Relaxed point defects in CaMo5O8 (P21/c)

Each is one defect in a periodic cell, named by the atoms that it adds and removes. Nearby atoms may have rearranged, and its site needn't be the most stable one. Unless it was free, the lattice is the bulk crystal's, which may come from another functional.

One Mo vacancy (Ca8Mo39O64), relaxed in r2SCAN:
111
Lattice="-4.1259 0 -9.359 7.5351 -9.0907 -0.0366 -7.5351 -9.0907 0.0366" pbc="T T T"
Ca -5.998 -13.551 -9.21
O -4.953 -11.283 -9.161
Mo -5.007 -8.011 -9.225
Mo 2.525 -8.008 -9.244
Ca -5.968 -4.468 -9.163
O -4.963 -2.202 -9.149
O -0.634 -6.5 -8.776
O -8.173 -6.495 -8.74
Mo -8.192 -10.188 -8.512
Mo -0.666 -10.181 -8.546
O -2.296 -11.377 -8.272
Mo -9.602 -7.903 -8.274
Mo -2.063 -7.896 -8.302
O -2.294 -2.272 -8.274
O -3.943 -13.503 -7.947
O -3.889 -4.465 -7.935
O -3.815 -9.002 -7.791
O 3.72 -9.025 -7.803
O -5.501 -6.66 -7.796
O 2.02 -6.615 -7.832
Mo -5.626 -10.06 -7.666
Mo 1.902 -10.068 -7.704
Mo -7.158 -7.833 -7.486
Mo 0.387 -7.827 -7.517
O -7.032 -11.34 -7.277
O 0.461 -11.3 -7.284
O -1.324 -13.408 -7.055
O -1.255 -4.335 -7.033
O -1.147 -9.049 -6.879
O -2.828 -15.814 -6.804
O -8.683 -9.053 -6.85
O -2.84 -6.73 -6.744
Mo -3.099 -12.333 -6.595
Mo -2.994 -3.351 -6.612
Mo -4.294 -14.621 -6.391
Mo -4.357 -5.6 -6.363
O -4.397 -11.126 -6.298
O -6.139 -4.56 -6.35
O -4.48 -2.129 -6.271
O 1.508 -8.946 -6.168
O -6.044 -8.958 -6.144
O -6.077 -13.596 -6.001
O -7.702 -6.784 -5.784
O -0.137 -6.776 -5.812
Mo -0.158 -12.495 -5.656
Mo -0.079 -3.373 -5.621
Mo -1.792 -14.657 -5.509
Mo -1.753 -5.548 -5.473
O -1.779 -11.266 -5.395
O -1.762 -2.191 -5.446
Mo 2.48 -12.561 -4.868
Ca 3.528 -8.894 -4.885
O -5.01 -6.762 -4.874
O 2.578 -6.642 -4.9
Ca -4.05 -9.102 -4.841
Mo 0.817 -14.66 -4.563
Ca -0.108 -9.068 -4.468
Mo 0.767 -5.601 -4.484
O 0.837 -11.283 -4.382
O -6.785 -11.242 -4.401
Ca -7.649 -8.998 -4.418
O -2.322 -16.116 -4.128
O -2.327 -6.983 -4.093
Mo -2.44 -12.475 -3.869
Mo -2.294 -3.423 -3.911
Mo -3.701 -14.705 -3.573
O 3.582 -11.331 -3.623
Mo -3.791 -5.62 -3.613
O -3.85 -11.245 -3.506
O 1.927 -4.579 -3.263
O -5.61 -9.113 -3.177
O 1.937 -9.109 -3.228
O 0.327 -16.006 -3.117
O 1.967 -13.605 -3.136
O 0.312 -6.945 -3.109
Mo 0.265 -3.45 -2.99
Mo 0.155 -12.55 -2.933
Mo -1.319 -14.821 -2.802
Mo -1.325 -5.694 -2.8
O -1.293 -11.346 -2.585
O -1.269 -2.224 -2.617
O 4.551 -9.046 -2.503
O -2.964 -9.014 -2.442
O -2.835 -4.471 -2.209
O -2.847 -13.584 -2.139
O -4.568 -6.752 -2.024
O 2.942 -6.747 -2.045
Mo -4.483 -10.278 -1.858
Mo 3.037 -10.285 -1.895
Mo -6.021 -8.003 -1.665
Mo 1.511 -8.019 -1.695
O 1.38 -11.468 -1.573
O -0.303 -9.078 -1.601
O -0.203 -13.703 -1.452
O -6.12 -11.468 -1.544
O -7.841 -9.063 -1.541
O -0.216 -4.558 -1.464
O -1.868 -15.848 -1.105
Mo 5.469 -10.211 -1.098
O -1.866 -6.731 -1.104
Mo -2.066 -10.192 -1.046
Mo -3.478 -7.919 -0.783
Mo 4.056 -7.932 -0.824
O -3.487 -11.584 -0.555
O 4.034 -11.589 -0.592
Ca 1.841 -4.549 -0.315
O 0.825 -15.896 -0.21
Ca 1.856 -13.625 -0.249
Mo 0.882 -10.085 -0.157
O 0.828 -6.806 -0.212
Mo -6.649 -10.08 -0.11
